Relaxed point defects in BeAlGeN3 (P21)

Each is one defect in a periodic cell, named by the atoms that it adds and removes. Nearby atoms may have rearranged, and its site needn't be the most stable one. Unless it was free, the lattice is the bulk crystal's, which may come from another functional.

One N vacancy (Al16Be16Ge16N47, charge +3), loosely relaxed in r2SCAN:
95
Lattice="0 9.7744 0 -4.4959 4.8872 -7.8452 -7.5523 4.8872 7.8457" pbc="T T T"
N -3.753 4.231 -5.682
Be -3.775 7.37 -5.71
N -3.751 9.11 -5.679
Be -3.752 12.245 -5.706
N -5.224 11.648 -4.864
N -5.216 6.776 -4.847
Al -5.264 9.769 -4.816
Al -5.26 14.667 -4.818
Al -5.26 7.339 -3.053
Al -5.226 12.217 -3.106
Al -2.247 2.449 -3.037
N -2.2 4.327 -3.024
Al -8.262 7.339 -3.039
Al -2.265 7.333 -2.985
N -8.221 9.223 -3.004
N -5.305 9.222 -3.012
N -2.204 9.207 -3.023
Al -8.282 12.236 -3.041
N -8.219 14.103 -3.013
N -5.301 14.091 -3.017
N -6.761 6.665 -2.188
Be -6.772 9.759 -2.155
N -6.769 11.542 -2.179
Be -6.77 14.704 -2.217
Ge -3.743 4.902 -2.13
N -3.771 6.768 -2.101
Ge -9.754 9.789 -2.112
Ge -3.746 9.787 -2.122
N -9.782 11.672 -2.072
N -3.76 11.663 -2.102
Ge -9.757 14.685 -2.136
N -9.763 16.548 -2.091
Ge -6.45 12.349 -0.612
Be -10.133 12.355 -0.594
Ge -0.804 2.454 -0.453
N -0.804 4.337 -0.473
Ge -6.762 7.281 -0.459
N -6.836 9.195 -0.456
N -0.796 9.225 -0.473
N -6.798 14.127 -0.454
N -3.706 4.22 -0.393
Be -3.743 7.336 -0.416
Ge -0.772 7.338 -0.435
N -9.73 9.127 -0.377
N -3.711 9.115 -0.391
Be -3.685 12.23 -0.439
N -9.747 13.976 -0.391
Be -9.796 17.07 -0.411
Be -2.26 4.895 0.411
N -2.322 6.673 0.38
Be -8.283 9.309 0.411
Ge -5.258 9.731 0.444
Ge -11.302 9.774 0.441
Be -2.268 9.77 0.413
N -2.324 11.554 0.389
N -11.257 11.674 0.445
Be -8.304 14.646 0.397
Ge -11.313 14.676 0.446
N -8.333 16.432 0.386
Ge -5.201 4.928 0.474
N -5.212 6.793 0.475
N -5.225 11.637 0.505
N -11.247 16.552 0.456
Ge -2.284 2.465 2.122
N -2.272 4.331 2.091
Ge -8.306 7.3 2.139
Ge -2.29 7.356 2.109
N -8.286 9.198 2.078
N -2.27 9.224 2.093
N -8.287 14.115 2.107
N -5.268 4.228 2.18
Be -5.254 7.363 2.169
N -5.275 9.117 2.177
Be -5.233 12.26 2.178
Ge -8.298 12.341 2.446
Al -3.756 4.891 3.047
N -6.739 6.779 3.015
N -3.821 6.769 3.026
Al -9.804 9.734 3.028
Al -6.779 9.744 3.034
Al -3.766 9.779 3.033
N -9.858 11.635 3.001
N -6.728 11.648 3.013
N -3.823 11.66 3.021
N -9.854 16.548 3.014
Al -9.844 14.685 3.052
Al -6.739 14.692 3.056
Al -6.812 7.342 4.801
N -6.822 9.222 4.83
N -6.812 14.109 4.836
Al -6.777 12.231 4.873
N -8.302 6.669 5.669
Be -8.309 9.8 5.688
N -8.296 11.56 5.672
Be -8.308 14.685 5.693

One N vacancy (Al16Be16Ge16N47, charge +1), loosely relaxed in r2SCAN:
95
Lattice="0 9.7744 0 -4.4959 4.8872 -7.8452 -7.5523 4.8872 7.8457" pbc="T T T"
N -3.744 4.232 -5.679
Be -3.73 7.362 -5.706
N -3.755 9.117 -5.676
Be -3.751 12.242 -5.679
N -5.199 6.773 -4.839
Al -5.254 9.785 -4.794
N -5.233 11.667 -4.801
Al -5.25 14.66 -4.802
Al -2.221 7.325 -3.086
Al -2.263 2.446 -3.049
N -2.199 4.331 -3.043
Al -8.257 7.334 -3.032
Al -5.252 7.339 -3.043
N -8.225 9.218 -3
N -5.305 9.225 -2.997
N -2.199 9.204 -3.028
Al -8.268 12.226 -3.007
Al -5.286 12.218 -2.986
N -8.223 14.101 -3.009
N -5.297 14.101 -3.005
N -6.755 6.663 -2.177
Be -6.767 14.671 -2.157
Ge -3.734 4.909 -2.13
N -3.732 6.78 -2.128
Ge -9.764 9.792 -2.119
Be -6.783 9.795 -2.128
Ge -3.733 9.789 -2.122
N -6.806 11.558 -2.074
N -9.796 11.676 -2.075
N -3.756 11.661 -2.093
Ge -9.764 14.694 -2.138
N -9.777 16.559 -2.102
Be -10.082 12.349 -0.566
Ge -0.807 2.456 -0.458
N -0.806 4.342 -0.476
Ge -0.771 7.337 -0.455
N -0.796 9.227 -0.474
N -6.82 14.126 -0.451
N -3.697 4.232 -0.393
Ge -6.751 7.29 -0.447
Be -3.74 7.334 -0.421
N -9.728 9.135 -0.376
N -3.705 9.116 -0.388
N -6.826 9.196 -0.443
Be -3.759 12.223 -0.414
N -9.755 13.997 -0.395
Be -9.796 17.084 -0.417
Ge -6.814 12.238 -0.323
Ge -5.24 4.88 0.449
Be -2.267 4.896 0.414
N -2.312 6.679 0.39
Be -8.274 9.365 0.419
Ge -11.3 9.781 0.442
Be -2.266 9.776 0.414
N -2.323 11.561 0.393
N -11.262 11.679 0.438
Be -8.286 14.676 0.41
N -8.338 16.461 0.378
N -5.203 6.769 0.469
Ge -5.247 9.772 0.451
N -5.212 11.659 0.489
Ge -11.311 14.681 0.451
N -11.257 16.561 0.463
Ge -8.213 12.247 2
Ge -2.269 2.465 2.128
N -2.259 4.336 2.103
Ge -8.303 7.303 2.139
Ge -2.28 7.352 2.129
N -8.275 9.195 2.084
N -2.26 9.222 2.099
N -8.278 14.125 2.082
N -5.259 4.221 2.18
Be -5.252 7.35 2.165
N -5.264 9.105 2.177
Be -5.236 12.232 2.173
N -9.782 11.664 2.923
Al -3.763 4.888 3.046
N -6.737 6.762 3.01
N -3.813 6.769 3.044
Al -9.786 9.783 3.009
Al -6.766 9.778 3.028
Al -3.762 9.773 3.04
N -6.722 11.658 3.003
N -3.8 11.653 3.03
Al -9.796 14.643 3.029
Al -6.766 14.652 3.034
N -9.849 16.53 3.01
Al -6.812 7.338 4.788
N -6.823 9.219 4.823
Al -6.795 12.224 4.797
N -6.819 14.109 4.836
N -8.309 6.675 5.661
Be -8.308 9.802 5.676
N -8.292 11.558 5.661
Be -8.309 14.684 5.68

One N vacancy (Al16Be16Ge16N47, charge -1), loosely relaxed in r2SCAN:
95
Lattice="0 9.7744 0 -4.4959 4.8872 -7.8452 -7.5523 4.8872 7.8457" pbc="T T T"
N -3.746 4.227 -5.674
N -3.757 9.117 -5.664
Be -3.731 12.24 -5.691
Be -3.765 7.346 -5.63
N -5.195 11.668 -4.855
N -5.258 6.779 -4.833
Al -5.254 9.787 -4.799
Al -5.252 14.677 -4.809
Al -5.232 12.236 -3.051
Al -2.232 2.438 -3.039
N -2.183 4.311 -3.01
Al -8.279 7.335 -3.042
Al -5.251 7.33 -3.036
Al -2.265 7.336 -2.999
N -8.227 9.215 -3.021
N -5.278 9.208 -3.011
N -2.188 9.218 -2.999
Al -8.233 12.218 -3.008
N -8.218 14.102 -3.016
N -5.269 14.118 -3.022
N -6.706 11.544 -2.261
N -6.769 6.687 -2.188
Be -6.758 9.824 -2.18
Ge -3.721 4.91 -2.113
Ge -9.756 9.792 -2.124
Ge -3.731 9.798 -2.115
N -3.732 11.665 -2.108
Ge -9.759 14.682 -2.132
Be -6.752 14.689 -2.147
N -9.798 16.552 -2.116
N -3.77 6.779 -2.049
N -9.762 11.671 -2.044
N -0.787 4.344 -0.461
N -6.818 9.215 -0.455
N -0.78 9.226 -0.46
N -6.777 14.162 -0.502
Ge -0.782 2.455 -0.44
N -3.68 4.234 -0.382
Ge -6.751 7.307 -0.447
Be -3.757 7.338 -0.392
Ge -0.751 7.336 -0.439
N -9.717 9.136 -0.379
N -3.703 9.12 -0.38
Ge -6.884 12.163 -0.413
Be -3.754 12.219 -0.412
Be -9.92 12.296 -0.402
N -9.734 14.004 -0.388
Be -9.779 17.088 -0.422
Ge -5.252 4.881 0.426
Be -2.263 4.898 0.417
N -2.301 6.682 0.397
Be -8.266 9.473 0.428
Ge -5.246 9.818 0.447
Be -2.267 9.779 0.417
N -2.312 11.561 0.387
N -5.149 11.682 0.445
Be -8.244 14.65 0.413
N -8.329 16.463 0.378
N -5.207 6.787 0.488
Ge -11.278 9.789 0.455
N -11.276 11.676 0.475
Ge -11.28 14.671 0.458
N -11.232 16.557 0.46
Ge -8.499 12.153 1.879
Ge -2.31 2.464 2.122
N -2.268 4.339 2.106
Ge -8.299 7.299 2.142
Ge -2.277 7.348 2.135
N -8.301 9.19 2.101
N -2.266 9.221 2.105
Be -5.31 12.234 2.121
N -8.302 14.11 2.079
N -5.27 4.227 2.163
Be -5.267 7.357 2.161
N -5.287 9.121 2.173
N -6.817 11.678 2.95
Al -3.784 4.898 3.031
N -6.735 6.748 3.023
N -3.826 6.779 3.028
Al -6.795 9.816 3.017
Al -3.782 9.776 3.037
N -3.84 11.654 3.021
Al -9.781 14.629 3.038
Al -6.798 14.612 3.016
N -9.846 16.526 3.022
Al -9.81 9.807 3.056
N -9.981 11.647 3.136
Al -6.821 12.213 4.748
Al -6.774 7.335 4.807
N -6.819 9.22 4.82
N -6.818 14.104 4.839
N -8.278 6.676 5.675
Be -8.3 9.8 5.687
N -8.297 11.559 5.681
Be -8.295 14.686 5.689

One N vacancy (Al16Be16Ge16N47, charge -3), loosely relaxed in r2SCAN:
95
Lattice="0 9.7744 0 -4.4959 4.8872 -7.8452 -7.5523 4.8872 7.8457" pbc="T T T"
N -3.767 4.213 -5.683
N -3.768 9.105 -5.675
Be -3.741 12.243 -5.666
Be -3.716 7.326 -5.647
N -5.265 6.787 -4.828
Al -5.248 9.786 -4.797
N -5.23 11.666 -4.816
Al -5.236 14.689 -4.805
Al -2.259 7.294 -3.086
Al -2.253 2.438 -3.047
N -2.191 4.302 -2.995
Al -5.247 7.34 -3.037
Al -8.282 7.354 -3.031
N -8.224 9.237 -3.002
N -5.283 9.225 -3.004
N -2.189 9.185 -3.008
Al -8.249 12.232 -2.964
Al -5.257 12.229 -3.008
N -8.229 14.113 -3.008
N -5.275 14.113 -3.019
N -6.762 6.697 -2.197
N -9.824 16.581 -2.163
Ge -3.717 4.916 -2.123
N -3.763 6.785 -2.057
Ge -9.765 9.797 -2.087
Be -6.773 9.833 -2.116
Ge -3.715 9.783 -2.117
N -6.741 11.576 -2.137
N -3.743 11.656 -2.086
Ge -9.788 14.718 -2.146
Be -6.751 14.71 -2.146
N -9.759 11.681 -1.992
Ge -0.793 2.458 -0.454
N -0.803 4.35 -0.463
Ge -0.759 7.347 -0.462
N -0.794 9.234 -0.466
N -6.751 14.184 -0.511
N -3.68 4.249 -0.383
Ge -6.764 7.335 -0.447
Be -3.757 7.345 -0.394
N -9.743 9.1 -0.37
N -3.695 9.12 -0.377
N -6.791 9.211 -0.449
Be -3.732 12.222 -0.405
N -9.77 14.069 -0.413
Be -9.779 17.12 -0.435
Ge -6.776 12.233 -0.311
Be -9.919 12.364 -0.308
N -8.341 16.489 0.288
Ge -5.242 4.907 0.443
Be -2.265 4.904 0.414
N -2.303 6.69 0.4
Be -2.265 9.781 0.417
N -2.313 11.565 0.388
Be -8.26 14.69 0.406
N -5.205 6.798 0.495
Ge -11.276 9.794 0.453
Ge -5.247 9.817 0.453
N -11.323 11.679 0.47
N -5.08 11.686 0.463
Ge -11.292 14.689 0.455
N -11.261 16.569 0.464
Be -8.281 9.57 0.6
Ge -8.422 11.708 1.301
Ge -2.305 2.466 2.124
N -2.267 4.344 2.111
Ge -2.278 7.358 2.142
N -2.264 9.231 2.114
Be -5.306 12.224 2.132
N -8.269 14.582 2.077
N -5.249 4.223 2.171
Ge -8.302 7.009 2.163
Be -5.266 7.37 2.198
N -8.304 8.92 2.194
N -5.271 9.126 2.176
N -6.811 11.646 2.875
Al -3.776 4.908 3.048
Al -9.772 9.75 3.02
Al -6.85 9.768 2.971
Al -3.785 9.788 3.047
N -3.824 11.664 3.036
Al -9.784 14.608 3.026
Al -6.766 14.648 3.035
N -6.619 6.761 3.084
N -3.799 6.788 3.062
N -10 11.565 3.084
N -9.957 16.505 3.068
Al -6.849 12.207 4.664
Al -6.756 7.352 4.825
N -6.832 9.231 4.821
N -6.816 14.098 4.843
N -8.287 6.674 5.659
Be -8.306 9.802 5.674
N -8.302 11.558 5.661
Be -8.296 14.675 5.673

One N vacancy (Al16Be16Ge16N47, charge -2, atomic moments summing to 0.5 μB), loosely relaxed in r2SCAN:
95
Lattice="0 9.7744 0 -4.4959 4.8872 -7.8452 -7.5523 4.8872 7.8457" pbc="T T T"
N -3.748 4.214 -5.674
N -3.77 9.109 -5.675
Be -3.733 12.228 -5.684
Be -3.759 7.338 -5.648
N -5.261 6.779 -4.83
Al -5.25 9.785 -4.798
N -5.211 11.667 -4.832
Al -5.244 14.677 -4.811
Al -2.239 2.424 -3.059
N -2.193 4.301 -3.014
Al -8.276 7.347 -3.037
Al -5.254 7.338 -3.036
Al -2.256 7.318 -3.044
N -8.227 9.227 -3.008
N -5.281 9.219 -3.005
N -2.188 9.202 -3.006
Al -8.24 12.228 -2.982
Al -5.252 12.236 -3.022
N -8.222 14.112 -3.01
N -5.271 14.121 -3.022
N -6.769 6.702 -2.181
N -6.728 11.558 -2.193
Ge -3.72 4.913 -2.117
N -3.763 6.785 -2.06
Ge -9.761 9.799 -2.1
Be -6.768 9.828 -2.141
Ge -3.723 9.796 -2.118
N -3.734 11.666 -2.107
Ge -9.773 14.704 -2.139
Be -6.748 14.712 -2.146
N -9.799 16.575 -2.12
N -9.764 11.679 -2.024
Ge -0.79 2.453 -0.45
N -0.8 4.344 -0.469
N -0.786 9.228 -0.464
N -6.755 14.206 -0.513
N -3.676 4.241 -0.385
Ge -6.762 7.324 -0.429
Be -3.758 7.346 -0.393
Ge -0.751 7.341 -0.45
N -9.71 9.134 -0.361
N -3.701 9.124 -0.382
N -6.823 9.222 -0.438
Ge -6.851 12.221 -0.358
Be -3.75 12.223 -0.41
Be -9.907 12.327 -0.354
N -9.756 14.041 -0.406
Be -9.774 17.107 -0.412
Ge -5.243 4.898 0.431
Be -2.262 4.903 0.414
N -2.302 6.689 0.399
Ge -5.254 9.821 0.449
Be -2.267 9.784 0.413
N -2.319 11.566 0.388
Be -8.248 14.648 0.406
Ge -11.292 14.677 0.45
N -8.333 16.454 0.377
N -5.198 6.798 0.492
Be -8.261 9.627 0.528
Ge -11.274 9.791 0.454
N -11.308 11.675 0.471
N -5.121 11.683 0.455
N -11.245 16.562 0.465
Ge -8.501 12.015 1.621
N -8.29 14.076 2.042
Ge -2.308 2.47 2.123
N -2.27 4.348 2.108
Ge -2.277 7.357 2.139
N -2.267 9.229 2.106
Be -5.305 12.228 2.127
N -5.252 4.222 2.161
Ge -8.296 7.253 2.154
Be -5.27 7.352 2.171
N -8.3 9.107 2.16
N -5.281 9.115 2.177
N -6.792 11.671 2.938
Al -3.784 4.903 3.043
N -6.717 6.711 3.031
N -3.817 6.784 3.045
Al -9.799 9.802 3.042
Al -6.805 9.816 3.005
Al -3.785 9.779 3.043
N -3.828 11.656 3.028
Al -9.765 14.569 3.009
Al -6.804 14.572 3
N -9.859 16.475 3.018
N -9.978 11.633 3.094
Al -6.826 12.212 4.725
Al -6.77 7.327 4.806
N -6.821 9.215 4.816
N -6.815 14.102 4.841
N -8.286 6.671 5.664
Be -8.302 9.792 5.677
N -8.298 11.552 5.673
Be -8.293 14.679 5.68

One N vacancy (Al16Be16Ge16N47, atomic moments summing to 0.7 μB), loosely relaxed in r2SCAN:
95
Lattice="0 9.7744 0 -4.4959 4.8872 -7.8452 -7.5523 4.8872 7.8457" pbc="T T T"
N -3.744 4.226 -5.675
Be -3.744 7.352 -5.664
N -3.755 9.115 -5.67
Be -3.739 12.238 -5.684
N -5.229 6.775 -4.837
Al -5.253 9.783 -4.799
N -5.213 11.665 -4.832
Al -5.25 14.668 -4.807
Al -2.244 2.44 -3.044
N -2.191 4.318 -3.021
Al -8.269 7.335 -3.039
Al -5.253 7.334 -3.04
Al -2.243 7.332 -3.036
N -8.226 9.217 -3.013
N -5.289 9.216 -3.006
N -2.193 9.212 -3.008
Al -8.247 12.224 -3.017
Al -5.253 12.229 -3.027
N -8.221 14.103 -3.014
N -5.282 14.112 -3.015
N -6.763 6.677 -2.182
Be -6.769 9.809 -2.159
N -6.747 11.551 -2.191
Be -6.759 14.681 -2.154
Ge -3.727 4.91 -2.119
N -3.753 6.781 -2.088
Ge -9.759 9.792 -2.121
Ge -3.733 9.796 -2.118
N -9.774 11.675 -2.064
N -3.742 11.665 -2.102
Ge -9.761 14.689 -2.135
N -9.786 16.556 -2.108
N -0.796 4.341 -0.467
N -6.824 9.21 -0.452
N -0.787 9.226 -0.465
Be -10.001 12.322 -0.501
N -6.798 14.144 -0.48
Ge -0.789 2.455 -0.447
N -3.689 4.233 -0.387
Ge -6.754 7.302 -0.446
Be -3.75 7.336 -0.406
Ge -0.757 7.336 -0.444
N -9.719 9.135 -0.377
N -3.705 9.119 -0.384
Ge -6.83 12.211 -0.4
Be -3.758 12.222 -0.414
N -9.743 13.999 -0.394
Be -9.785 17.084 -0.419
Ge -5.248 4.879 0.437
Be -2.264 4.897 0.414
N -2.306 6.681 0.391
Be -8.269 9.43 0.429
Ge -11.286 9.781 0.449
Ge -5.25 9.796 0.447
Be -2.266 9.777 0.415
N -2.316 11.562 0.391
Be -8.263 14.659 0.414
N -8.333 16.458 0.38
N -5.207 6.777 0.475
N -11.259 11.675 0.458
N -5.186 11.672 0.462
Ge -11.294 14.674 0.454
N -11.241 16.556 0.464
Ge -8.355 12.187 1.959
Ge -2.289 2.467 2.125
N -2.264 4.339 2.103
Ge -8.298 7.3 2.14
Ge -2.277 7.351 2.129
N -8.29 9.19 2.097
N -2.263 9.222 2.101
Be -5.276 12.233 2.148
N -8.291 14.11 2.082
N -5.265 4.223 2.171
Be -5.261 7.351 2.16
N -5.277 9.111 2.173
Al -3.774 4.893 3.036
N -6.735 6.751 3.017
N -3.819 6.773 3.029
Al -9.8 9.792 3.039
Al -6.78 9.797 3.023
Al -3.773 9.774 3.036
N -9.891 11.654 3.05
N -6.767 11.668 2.984
N -3.82 11.653 3.022
Al -9.788 14.629 3.036
Al -6.784 14.626 3.024
N -9.845 16.523 3.016
Al -6.791 7.336 4.796
N -6.819 9.219 4.822
Al -6.808 12.22 4.776
N -6.816 14.108 4.839
N -8.289 6.675 5.67
Be -8.302 9.8 5.684
N -8.293 11.557 5.675
Be -8.3 14.685 5.687

One N vacancy (Al16Be16Ge16N47, charge +2, atomic moments summing to 0.6 μB), relaxed in r2SCAN:
95
Lattice="0 9.7744 0 -4.4959 4.8872 -7.8452 -7.5523 4.8872 7.8457" pbc="T T T"
N -3.75 4.235 -5.685
Be -3.75 7.368 -5.711
N -3.756 9.117 -5.681
Be -3.75 12.246 -5.695
N -5.205 6.775 -4.851
Al -5.263 9.779 -4.808
N -5.23 11.661 -4.834
Al -5.257 14.664 -4.813
Al -5.253 7.339 -3.056
Al -2.261 2.446 -3.045
N -2.199 4.328 -3.042
Al -8.266 7.335 -3.039
Al -2.244 7.328 -3.048
N -8.221 9.22 -3.009
N -5.307 9.224 -3.007
N -2.201 9.204 -3.033
Al -8.28 12.23 -3.026
Al -5.26 12.219 -3.046
N -8.22 14.1 -3.018
N -5.303 14.098 -3.013
N -6.758 6.667 -2.19
Be -6.77 14.689 -2.194
Ge -3.737 4.901 -2.137
N -3.751 6.77 -2.121
Ge -9.759 9.785 -2.126
Be -6.779 9.779 -2.147
Ge -3.739 9.782 -2.128
N -6.79 11.555 -2.122
N -9.791 11.669 -2.073
N -3.764 11.657 -2.098
Ge -9.761 14.686 -2.144
N -9.776 16.55 -2.101
Be -10.106 12.354 -0.584
Ge -0.811 2.455 -0.459
N -0.804 4.341 -0.478
Ge -6.759 7.287 -0.459
Ge -0.775 7.337 -0.452
N -6.831 9.198 -0.453
N -0.795 9.227 -0.478
N -6.808 14.134 -0.456
N -3.704 4.224 -0.399
Be -3.739 7.333 -0.425
N -9.731 9.134 -0.384
N -3.709 9.113 -0.394
Be -3.724 12.228 -0.436
Ge -6.668 12.288 -0.449
N -9.753 13.99 -0.398
Be -9.797 17.08 -0.418
Be -2.266 4.894 0.408
N -2.317 6.674 0.38
Be -8.282 9.337 0.408
Ge -5.251 9.747 0.444
Ge -11.3 9.781 0.438
Be -2.269 9.77 0.41
N -2.328 11.555 0.386
N -11.262 11.679 0.434
Ge -11.311 14.683 0.446
Be -8.299 14.666 0.401
N -8.337 16.449 0.376
Ge -5.218 4.904 0.461
N -5.21 6.78 0.465
N -5.22 11.646 0.492
N -11.256 16.561 0.453
Ge -2.279 2.459 2.121
N -2.265 4.328 2.092
Ge -8.306 7.298 2.136
Ge -2.288 7.346 2.116
N -8.28 9.193 2.073
N -2.264 9.215 2.091
N -8.282 14.121 2.088
N -5.266 4.222 2.177
Be -5.254 7.355 2.163
N -5.271 9.11 2.173
Be -5.237 12.242 2.175
Ge -8.255 12.275 2.156
Al -3.759 4.89 3.04
N -6.739 6.768 3.008
N -3.82 6.769 3.034
Al -9.793 9.763 3.012
Al -6.775 9.759 3.028
Al -3.762 9.775 3.031
N -9.811 11.654 2.954
N -6.728 11.652 3.002
N -3.815 11.655 3.021
Al -9.817 14.662 3.033
Al -6.757 14.67 3.042
N -9.855 16.538 3.011
Al -6.811 7.335 4.79
N -6.824 9.216 4.823
Al -6.788 12.225 4.823
N -6.819 14.106 4.833
N -8.307 6.673 5.661
Be -8.31 9.802 5.676
N -8.296 11.559 5.659
Be -8.312 14.685 5.681

One N vacancy (Al16Be16Ge16N47, charge +3), relaxed in HSE06:
95
Lattice="0 9.7744 0 -4.4959 4.8872 -7.8452 -7.5523 4.8872 7.8457" pbc="T T T"
N -3.756 4.234 -5.689
Be -3.776 7.373 -5.71
N -3.754 9.113 -5.683
Be -3.753 12.246 -5.712
N -5.22 6.779 -4.855
N -5.227 11.65 -4.88
Al -5.268 9.767 -4.816
Al -5.263 14.668 -4.82
Al -5.259 7.34 -3.057
Al -5.225 12.213 -3.122
Al -2.249 2.449 -3.031
N -2.201 4.33 -3.021
Al -8.264 7.339 -3.038
Al -2.273 7.33 -2.982
N -8.219 9.227 -3
N -5.301 9.225 -3.006
N -2.207 9.208 -3.02
Al -8.28 12.236 -3.036
N -8.215 14.105 -3.012
N -5.298 14.091 -3.015
N -6.759 6.665 -2.187
Be -6.77 9.761 -2.154
N -6.763 11.547 -2.171
Be -6.767 14.706 -2.216
Ge -3.742 4.897 -2.13
N -3.775 6.759 -2.097
Ge -9.751 9.786 -2.112
Ge -3.746 9.786 -2.119
N -9.78 11.666 -2.064
N -3.768 11.661 -2.098
Ge -9.752 14.681 -2.135
N -9.76 16.54 -2.085
Be -10.134 12.36 -0.593
Ge -6.419 12.365 -0.624
N -0.8 4.338 -0.469
Ge -6.761 7.278 -0.458
N -6.833 9.188 -0.453
N -0.793 9.223 -0.47
Ge -0.805 2.456 -0.449
N -3.713 4.223 -0.395
Be -3.745 7.336 -0.416
Ge -0.772 7.339 -0.435
N -9.736 9.128 -0.381
N -3.716 9.118 -0.392
Be -3.683 12.231 -0.435
N -9.753 13.982 -0.393
N -6.789 14.127 -0.447
Be -9.794 17.069 -0.41
Be -2.262 4.895 0.409
N -2.319 6.676 0.377
Be -8.287 9.295 0.405
Ge -5.261 9.728 0.443
Ge -11.3 9.777 0.438
Be -2.269 9.771 0.412
N -2.321 11.558 0.388
N -11.26 11.674 0.441
Be -8.305 14.643 0.396
Ge -11.31 14.678 0.446
N -8.328 16.433 0.388
N -11.251 16.552 0.449
Ge -5.201 4.932 0.48
N -5.215 6.792 0.474
N -5.233 11.631 0.504
Ge -2.288 2.462 2.119
N -2.272 4.325 2.086
Ge -8.306 7.297 2.138
Ge -2.295 7.349 2.104
N -8.286 9.191 2.072
N -2.27 9.214 2.087
N -8.287 14.111 2.11
N -5.269 4.229 2.18
Be -5.255 7.363 2.17
N -5.276 9.118 2.174
Be -5.236 12.262 2.177
Ge -8.298 12.348 2.464
Al -3.754 4.892 3.048
N -6.742 6.783 3.013
N -3.821 6.773 3.026
Al -9.803 9.732 3.026
Al -6.782 9.739 3.038
Al -3.765 9.779 3.031
N -9.854 11.636 2.997
N -6.736 11.646 3.009
N -3.826 11.663 3.016
N -9.855 16.555 3.015
Al -9.846 14.691 3.051
Al -6.739 14.695 3.06
Al -6.808 7.338 4.802
N -6.818 9.221 4.839
N -6.809 14.108 4.843
Al -6.77 12.227 4.876
N -8.3 6.67 5.676
Be -8.308 9.8 5.689
N -8.297 11.562 5.674
Be -8.309 14.686 5.695

One N vacancy (Al16Be16Ge16N47, charge +2, atomic moments summing to 0.6 μB), relaxed in HSE06:
95
Lattice="0 9.7744 0 -4.4959 4.8872 -7.8452 -7.5523 4.8872 7.8457" pbc="T T T"
N -3.752 4.234 -5.69
Be -3.753 7.368 -5.714
N -3.757 9.116 -5.686
Be -3.753 12.245 -5.698
N -5.211 6.778 -4.855
Al -5.264 9.778 -4.808
N -5.234 11.663 -4.84
Al -5.258 14.664 -4.814
Al -5.254 7.339 -3.055
Al -2.259 2.446 -3.046
N -2.201 4.331 -3.037
Al -8.265 7.336 -3.038
Al -2.243 7.327 -3.048
N -8.223 9.224 -3.004
N -5.304 9.227 -3.003
N -2.203 9.207 -3.028
Al -8.28 12.231 -3.027
Al -5.259 12.217 -3.05
N -8.221 14.104 -3.012
N -5.299 14.099 -3.011
N -6.757 6.665 -2.184
Be -6.767 14.69 -2.193
Ge -3.737 4.901 -2.135
N -3.751 6.766 -2.119
Ge -9.76 9.786 -2.122
Be -6.778 9.777 -2.145
Ge -3.738 9.784 -2.125
N -6.791 11.554 -2.117
N -9.791 11.666 -2.07
N -3.763 11.655 -2.097
Ge -9.761 14.686 -2.141
N -9.775 16.546 -2.099
Be -10.108 12.355 -0.582
Ge -0.809 2.456 -0.459
N -0.802 4.338 -0.475
Ge -6.759 7.284 -0.457
Ge -0.775 7.338 -0.452
N -6.827 9.191 -0.451
N -0.793 9.224 -0.475
Ge -6.643 12.296 -0.459
N -6.803 14.131 -0.451
N -3.707 4.227 -0.4
Be -3.74 7.334 -0.425
N -9.736 9.133 -0.385
N -3.712 9.116 -0.395
Be -3.722 12.228 -0.434
N -9.759 13.992 -0.399
Be -9.799 17.077 -0.419
Be -2.266 4.895 0.407
N -2.314 6.677 0.38
Be -8.283 9.329 0.406
Ge -5.253 9.744 0.443
Ge -11.301 9.779 0.436
Be -2.269 9.772 0.409
N -2.324 11.559 0.386
N -11.267 11.675 0.43
Ge -11.313 14.681 0.444
Be -8.298 14.665 0.4
N -8.335 16.45 0.377
Ge -5.216 4.906 0.46
N -5.212 6.778 0.463
N -5.221 11.64 0.492
N -11.26 16.556 0.45
Ge -2.28 2.46 2.117
N -2.266 4.326 2.089
Ge -8.308 7.296 2.132
Ge -2.289 7.347 2.112
N -8.282 9.188 2.072
N -2.265 9.213 2.088
N -8.282 14.118 2.086
N -5.266 4.223 2.172
Be -5.256 7.355 2.162
N -5.271 9.11 2.17
Be -5.237 12.243 2.174
Ge -8.256 12.279 2.169
N -9.812 11.655 2.949
Al -3.76 4.889 3.041
N -6.743 6.772 3.004
N -3.819 6.772 3.029
Al -9.796 9.761 3.012
Al -6.775 9.758 3.028
Al -3.763 9.775 3.031
N -6.73 11.654 2.998
N -3.812 11.659 3.018
Al -9.819 14.662 3.034
Al -6.757 14.671 3.042
N -9.854 16.541 3.006
Al -6.811 7.336 4.79
N -6.82 9.22 4.827
Al -6.788 12.226 4.824
N -6.815 14.11 4.836
N -8.306 6.673 5.665
Be -8.309 9.801 5.678
N -8.295 11.559 5.664
Be -8.31 14.685 5.683
